Relaxed surfaces of La2Rh7 (R-3m)

Miller indices refer to the conventional cell with roughly a = 5.3 Å, c = 40.0 Å. A slab's termination, or an adsorbate's site, needn't be the most stable one. Unless it was free, the lattice is the bulk crystal's, which may come from another functional.

A (1 1 -2 12) slab (20 La and 70 Rh atoms), relaxed in r2SCAN with the first 33 atoms held:
90
Lattice="9.1821 0 0 3.0607 16.9113 0 0 0 25.569" pbc="T T F"
Rh 4.59 2.069 10.918
La 4.591 14.926 11.057
Rh 6.886 12.936 11.158
Rh 11.477 12.936 11.157
Rh 9.182 7.087 11.554
Rh 10.712 15.543 11.554
Rh 2.296 1.238 11.95
Rh 6.887 1.238 11.951
La 7.652 16.16 12.051
Rh 4.592 12.105 12.19
Rh 3.061 3.729 12.254
Rh 6.121 3.724 12.25
La 9.182 3.876 12.373
Rh 2.296 6.256 12.587
Rh 6.887 6.256 12.587
La 4.591 8.636 12.8
Rh 7.652 8.788 12.923
Rh 10.712 8.783 12.919
Rh 9.181 0.407 12.983
La 9.182 13.264 13.122
Rh 2.295 11.274 13.223
Rh 6.886 11.275 13.222
Rh 4.591 5.425 13.619
Rh 6.121 13.881 13.619
Rh 5.357 16.487 14.016
Rh 9.948 16.488 14.015
La 3.061 14.498 14.116
Rh 1.53 2.063 14.315
Rh 7.652 2.067 14.319
Rh 9.183 10.443 14.255
La 4.591 2.215 14.438
Rh 2.296 4.594 14.652
Rh 6.887 4.594 14.652
La 4.321 2.8 7.982
Rh 6.748 4.672 7.99
Rh 2.417 4.867 8.068
Rh 3.345 7.176 8.062
Rh 5.968 7.029 8.228
Rh 4.573 15.534 8.333
La 9.194 7.142 8.385
Rh 6.923 9.549 8.565
Rh 2.307 9.587 8.569
Rh 9.163 3.873 8.772
La 4.605 11.951 8.815
La 9.071 16.151 8.773
Rh 7.709 12.005 8.867
Rh 10.693 11.989 8.866
Rh 6.82 14.585 9.155
Rh 11.554 14.618 9.166
Rh 3.158 0.266 9.519
Rh 4.609 8.868 9.596
La 9.233 1.003 9.753
Rh 2.279 2.909 9.874
Rh 6.863 2.882 9.87
Rh 9.195 13.774 10.069
Rh 1.415 5.359 10.324
Rh 7.672 5.353 10.265
La 4.564 5.596 10.375
Rh 2.311 7.857 10.474
Rh 6.884 7.886 10.526
La 9.189 10.326 10.764
Rh 3.001 10.42 10.929
Rh 6.191 10.449 10.882
La 9.191 6.991 14.853
Rh 6.054 7.146 14.925
Rh 3.175 7.04 15.111
Rh 7.638 15.558 15.111
Rh 2.367 9.597 15.229
Rh 6.914 9.575 15.223
La 4.507 11.532 15.446
Rh 10.621 12.218 15.663
Rh 9.171 3.695 15.754
Rh 10 14.812 15.996
Rh 5.246 14.878 16.023
Rh 3.114 0.445 16.332
Rh 6.082 0.399 16.356
Rh 4.644 8.744 16.419
La 9.155 0.609 16.452
La 7.702 12.966 16.521
Rh 2.351 2.987 16.615
Rh 6.809 2.974 16.615
Rh 3.067 13.911 16.838
La 4.617 5.313 16.938
Rh 1.429 5.525 16.896
Rh 7.755 5.51 16.964
Rh 6.998 7.903 17.189
Rh 2.047 8.014 17.271
La 9.567 9.839 17.405
Rh 4.576 2.229 17.489
Rh 6.854 10.75 17.478

A (11-20) slab (16 La and 56 Rh atoms), relaxed in r2SCAN:
72
Lattice="9.1821 0 0 3.0607 13.1749 0 0 0 26.2439" pbc="T T F"
Rh 8.798 2.052 8.142
Rh 3.91 6.489 8.055
Rh 3.43 11.107 8.117
La 1.601 0.784 8.707
La 10.652 12.383 8.731
Rh 4.696 8.782 9.042
Rh 7.538 4.341 9.067
Rh 6.035 11.031 9.197
Rh 4.577 0.03 9.322
Rh 6.149 2.189 9.27
Rh 4.637 4.397 9.34
La 1.412 4.575 9.292
Rh 6.154 6.585 9.314
La 10.905 8.579 9.288
Rh 7.438 8.783 9.554
Rh 8.418 11.002 10.343
Rh 3.802 2.229 10.354
Rh 8.434 6.457 10.392
Rh 8.392 2.33 10.64
Rh 3.895 6.721 10.576
Rh 3.856 10.851 10.623
Rh 9.16 8.756 11.534
Rh 3.095 4.426 11.624
Rh 1.562 2.218 11.721
Rh 10.684 10.956 11.705
Rh 3.062 13.174 11.726
La 6.187 0.754 11.798
La 6.233 4.57 11.776
Rh 1.547 6.59 11.779
La 6.051 12.415 11.787
Rh 9.307 4.408 11.91
La 5.996 8.632 11.868
Rh 2.962 8.78 11.897
Rh 3.887 2.295 13.003
Rh 8.408 6.596 13.048
Rh 8.348 10.876 12.991
Rh 8.478 2.295 13.241
Rh 3.817 6.596 13.196
Rh 3.757 10.876 13.253
Rh 4.716 4.408 14.334
Rh 7.553 8.78 14.346
La 1.596 0.754 14.446
La 10.587 8.632 14.376
Rh 6.153 2.218 14.523
La 1.642 4.57 14.468
Rh 6.138 6.59 14.465
Rh 6.093 10.956 14.539
La 10.642 12.415 14.457
Rh 7.653 13.174 14.518
Rh 7.686 4.426 14.62
Rh 4.569 8.756 14.71
Rh 3.801 2.33 15.604
Rh 8.447 10.851 15.621
Rh 8.486 6.721 15.668
Rh 8.393 2.229 15.89
Rh 3.843 6.457 15.852
Rh 3.827 11.002 15.901
Rh 2.847 8.783 16.69
Rh 9.168 0.03 16.922
Rh 9.228 4.397 16.903
Rh 1.563 6.585 16.93
Rh 1.558 2.189 16.974
La 6.003 4.575 16.952
La 6.314 8.579 16.956
Rh 10.626 11.031 17.047
Rh 2.947 4.341 17.177
Rh 9.287 8.782 17.202
La 6.192 0.784 17.537
La 6.061 12.383 17.513
Rh 4.207 2.052 18.101
Rh 8.021 11.107 18.127
Rh 8.501 6.489 18.188

A (10-14) slab (24 La and 84 Rh atoms), relaxed in r2SCAN with the first 42 atoms held:
108
Lattice="10.6025 0 0 0 14.5275 0 0 0 28.1307" pbc="T T F"
La 2.651 10.585 11.984
La 7.952 10.585 11.984
Rh 0 6.659 12.12
Rh 5.301 6.659 12.12
Rh 2.651 14.016 12.078
Rh 7.952 14.016 12.078
Rh 1.325 4.362 12.344
Rh 3.976 4.362 12.344
Rh 6.627 4.362 12.344
Rh 9.277 4.362 12.344
Rh 2.651 2.065 12.567
Rh 7.952 2.065 12.567
Rh 0 9.236 12.61
Rh 5.301 9.236 12.61
La 0 12.666 12.704
La 5.301 12.666 12.704
La 2.651 7.132 13.588
La 7.952 7.132 13.588
Rh 0 2.705 13.958
Rh 5.301 2.705 13.958
Rh 1.326 0.455 14.159
Rh 3.975 0.455 14.159
Rh 6.627 0.455 14.159
Rh 9.277 0.455 14.159
Rh 0 5.329 14.426
Rh 5.301 5.329 14.426
Rh 2.651 12.593 14.426
Rh 7.952 12.593 14.426
Rh 1.326 10.204 14.692
Rh 3.975 10.204 14.692
Rh 6.627 10.204 14.692
Rh 9.277 10.204 14.692
Rh 0 7.954 14.894
Rh 5.301 7.954 14.894
La 2.651 3.526 15.263
La 7.952 3.526 15.263
La 0 12.52 16.147
La 5.301 12.52 16.147
Rh 0 1.423 16.242
Rh 5.301 1.423 16.242
Rh 2.651 8.593 16.284
Rh 7.952 8.593 16.284
La 10.6 8.292 7.834
Rh 0.001 11.955 8.032
Rh 5.304 12.161 8.013
Rh 2.601 4.776 8.217
Rh 8.001 4.773 8.217
Rh 1.316 2.416 8.329
Rh 9.285 2.415 8.329
Rh 3.98 2.46 8.337
Rh 6.621 2.459 8.337
Rh 2.391 7.366 8.435
Rh 8.217 7.366 8.43
La 2.836 10.801 8.392
La 7.761 10.803 8.391
Rh 0 0.159 8.664
Rh 5.301 0.227 8.688
La 5.301 5.197 9.326
La 0.001 4.959 9.493
Rh 2.646 0.573 9.551
Rh 7.955 0.572 9.552
Rh 5.301 10.547 10.143
Rh 10.601 10.52 10.144
Rh 1.337 12.868 10.064
Rh 3.971 12.932 10.103
Rh 6.631 12.93 10.106
Rh 9.265 12.868 10.064
Rh 2.656 3.234 10.348
Rh 7.947 3.233 10.349
Rh 3.972 8.259 10.49
Rh 6.631 8.257 10.489
Rh 2.697 5.945 10.599
Rh 7.907 5.944 10.596
Rh 1.324 8.259 10.581
Rh 9.277 8.257 10.583
La 10.601 1.49 11.134
La 5.302 1.574 11.133
Rh 1.329 6.309 16.513
Rh 3.971 6.307 16.509
Rh 6.633 6.312 16.502
Rh 9.271 6.314 16.504
Rh 5.313 3.997 16.668
Rh 10.59 3.997 16.667
Rh 2.652 11.196 16.738
Rh 7.951 11.203 16.72
La 2.652 0.027 16.792
La 7.951 0.02 17.231
La 5.321 9.179 17.754
La 10.585 9.178 17.771
Rh 2.652 4.642 18.162
Rh 7.954 4.647 18.168
Rh 1.361 2.378 18.254
Rh 3.942 2.376 18.256
Rh 6.605 2.391 18.28
Rh 9.302 2.389 18.28
Rh 0.1 0.002 18.542
Rh 5.203 -0.001 18.542
Rh 2.652 7.312 18.52
Rh 7.951 7.323 18.522
Rh 6.58 12.149 18.719
Rh 9.332 12.154 18.717
Rh 1.304 12.133 18.794
Rh 4.003 12.125 18.791
Rh 2.649 9.84 18.923
Rh 7.959 9.865 18.921
La 5.311 5.225 19.141
La 10.595 5.22 19.144
La 2.646 14.193 20.079

A (10-11) slab (24 La and 84 Rh atoms), relaxed in r2SCAN with the first 42 atoms held:
108
Lattice="5.3013 0 0 0 26.527 0 0 0 29.3211" pbc="T T F"
La 0 8.871 12.151
La 2.651 22.135 12.151
Rh 2.651 6.897 12.38
Rh 0 20.16 12.38
La 0 4.922 12.61
La 2.651 18.185 12.61
Rh 2.651 2.617 12.878
Rh 0 15.881 12.878
La 0 1.14 13.049
La 2.651 14.403 13.049
Rh 2.651 9.242 13.649
Rh 0 22.505 13.649
Rh 2.651 4.911 14.152
Rh 1.325 11.441 14.164
Rh 3.977 11.441 14.164
Rh 0 18.174 14.152
Rh 1.326 24.704 14.164
Rh 3.975 24.704 14.164
Rh 2.651 0.53 14.661
Rh 1.325 7.161 14.661
Rh 3.976 7.161 14.661
Rh 0 13.793 14.661
Rh 1.325 20.425 14.661
Rh 3.976 20.425 14.661
Rh 1.326 2.882 15.157
Rh 3.975 2.882 15.157
Rh 0 9.412 15.169
Rh 1.325 16.146 15.157
Rh 3.977 16.146 15.157
Rh 2.651 22.676 15.169
Rh 0 5.081 15.672
Rh 2.651 18.345 15.672
La 2.651 13.183 16.272
La 0 26.447 16.272
Rh 0 11.706 16.443
Rh 2.651 24.969 16.443
La 2.651 9.401 16.711
La 0 22.664 16.711
Rh 0 7.426 16.941
Rh 2.651 20.69 16.941
La 2.651 5.452 17.17
La 0 18.715 17.17
Rh 2.651 19.742 8.002
Rh 2.651 15.235 8.34
La 0 17.858 8.318
Rh 0 1.986 8.368
La 0 13.66 8.448
La 2.651 0.356 8.456
La 2.651 4.474 8.453
Rh 2.651 21.961 9.298
Rh 0 8.747 9.431
Rh 2.651 17.596 9.495
Rh 0 4.342 9.601
Rh 1.298 11.022 9.647
Rh 4.004 11.022 9.647
Rh 1.351 24.216 9.618
Rh 3.95 24.216 9.618
Rh 2.651 13.281 10.055
Rh 0 26.506 10.059
Rh 1.288 6.574 10.185
Rh 4.013 6.574 10.185
Rh 2.651 8.822 10.23
Rh 1.334 19.82 10.192
Rh 3.968 19.82 10.192
Rh 0 22.066 10.24
Rh 1.343 2.258 10.573
Rh 3.958 2.258 10.573
Rh 1.313 15.584 10.559
Rh 3.988 15.584 10.559
Rh 2.651 4.509 11.175
Rh 0 17.784 11.178
La 0 12.631 11.75
La 2.651 25.862 11.738
Rh 2.651 11.044 11.829
Rh 0 24.283 11.813
Rh 0 3.303 17.509
Rh 2.651 16.542 17.492
La 2.651 1.725 17.583
La 0 14.955 17.571
Rh 0 9.802 18.143
Rh 2.651 23.078 18.146
Rh 1.343 25.329 18.748
Rh 3.958 25.329 18.748
Rh 1.313 12.002 18.762
Rh 3.988 12.002 18.762
Rh 0 5.52 19.081
Rh 1.334 7.766 19.129
Rh 3.968 7.766 19.129
Rh 2.651 18.764 19.091
Rh 1.288 21.012 19.137
Rh 4.013 21.012 19.137
Rh 0 1.08 19.263
Rh 2.651 14.306 19.266
Rh 1.351 3.37 19.703
Rh 3.95 3.37 19.703
Rh 1.298 16.565 19.674
Rh 4.004 16.565 19.674
Rh 0 23.245 19.72
Rh 2.651 9.99 19.827
Rh 0 18.839 19.89
Rh 2.651 5.625 20.023
La 2.651 0.704 20.865
La 0 13.926 20.873
La 2.651 23.112 20.868
La 0 9.729 21.003
Rh 2.651 12.351 20.982
Rh 0 25.6 20.953
Rh 2.651 7.845 21.319

A (1 1 -2 12) slab (20 La and 70 Rh atoms), relaxed in r2SCAN with the first 34 atoms held:
90
Lattice="9.1821 0 0 3.0607 16.9113 0 0 0 25.965" pbc="T T F"
La 6.121 0.033 11.131
Rh 3.061 0.181 11.25
Rh 9.182 0.185 11.254
Rh 4.59 8.716 11.314
La 1.53 4.662 11.453
Rh 3.825 2.672 11.554
Rh 8.417 2.672 11.553
Rh 7.652 5.279 11.95
Rh 9.182 13.734 11.95
Rh 2.296 7.886 12.346
Rh 6.887 7.885 12.347
La 4.591 5.896 12.447
Rh 1.531 1.841 12.586
Rh 6.121 10.372 12.646
Rh 3.061 10.376 12.65
La 9.182 10.524 12.769
Rh 6.887 12.903 12.983
Rh 11.478 12.903 12.983
La 4.591 15.283 13.196
Rh 7.652 15.435 13.319
Rh 10.712 15.43 13.315
Rh 9.181 7.054 13.379
La 6.121 3 13.518
Rh 3.825 1.011 13.618
Rh 8.417 1.01 13.619
Rh 3.061 3.617 14.015
Rh 4.591 12.072 14.015
Rh 2.296 6.223 14.412
Rh 6.887 6.224 14.411
La 9.182 4.234 14.512
Rh 6.122 0.179 14.651
Rh 7.652 8.715 14.715
Rh 10.712 8.71 14.711
La 4.591 8.862 14.834
Rh 9.2 16.907 8.078
La 4.282 9.378 8.311
Rh 2.536 11.138 8.299
Rh 6.822 11.301 8.369
Rh 6.034 13.651 8.649
Rh 1.497 5.284 8.733
Rh 3.147 13.62 8.727
La 9.154 13.851 8.654
Rh 6.963 16.178 8.97
Rh 11.422 16.154 8.968
La 1.548 1.636 9.118
Rh 4.634 1.83 9.2
Rh 7.621 1.783 9.234
La 6.006 5.872 9.163
Rh 9.144 10.47 9.216
Rh 3.752 4.338 9.544
Rh 8.506 4.306 9.541
Rh 4.604 15.467 9.802
Rh 3.137 6.936 9.923
La 9.227 7.648 10.149
Rh 6.85 9.524 10.256
Rh 2.215 9.557 10.342
Rh 6.122 3.536 10.5
Rh 10.659 12.141 10.476
Rh 7.665 12.002 10.664
La 4.585 12.175 10.762
Rh 6.899 14.54 10.934
Rh 11.457 14.586 10.972
Rh 2.291 11.294 15.088
Rh 6.892 11.305 15.096
La 9.207 13.596 15.245
Rh 6.032 13.826 15.249
Rh 3.186 13.81 15.284
Rh 4.572 5.362 15.513
Rh 6.903 16.27 15.635
Rh 11.472 16.25 15.701
La 1.435 1.24 15.877
Rh 7.527 1.993 16.049
Rh 9.177 10.339 16.005
Rh 2.216 4.546 16.4
Rh 6.933 4.582 16.415
Rh 6.045 7.138 16.719
Rh 3.085 7.179 16.682
La 4.653 2.839 16.82
La 9.149 7.196 16.786
Rh 4.627 15.343 16.844
Rh 2.3 9.59 17.019
Rh 6.867 9.583 17.015
Rh 9.179 3.651 17.234
La 4.6 12.077 17.22
Rh 7.863 12.024 17.488
Rh 10.499 12.052 17.479
Rh 7.059 14.365 17.493
Rh 11.401 14.351 17.559
La 9.41 16.501 17.756
Rh 3.812 0.024 18.071
